Relaxed crystal structures

YH2Br (R-3m), relaxed in r2SCAN+rVV10:
{"group": "R-3m", "cell": {"a": 3.743, "c": 30.842}, "sites": [["Y", "6c", 0, 0, 0.1148], ["H", "6c", 0, 0, 0.1867], ["H", "6c", 0, 0, 0.4544], ["Br", "6c", 0, 0, 0.2814]]}

LuI2Br (P-1), relaxed in r2SCAN+rVV10:
{"group": "P-1", "cell": {"a": 7.137, "b": 7.213, "c": 7.825, "alpha": 63.99, "beta": 114.87, "gamma": 118.7}, "sites": [["Lu", "2i", 0.8384, 0.1635, -0.0003], ["Br", "2i", 0.2134, 0.0668, 0.2284], ["I", "2i", 0.9138, 0.4146, 0.2529], ["I", "2i", 0.5793, 0.7615, 0.2593]]}

LuI2Br (C2), relaxed in r2SCAN+rVV10:
{"group": "C2", "cell": {"a": 7.135, "b": 12.636, "c": 7.17, "beta": 107.17}, "sites": [["Lu", "2a", 0, 0.168, 0], ["Lu", "2a", 0, 0.8314, 0], ["I", "4c", 0.2342, -0.0016, 0.2533], ["Br", "4c", 0.2434, 0.3193, 0.2202], ["I", "4c", 0.2458, 0.6703, 0.2592]]}
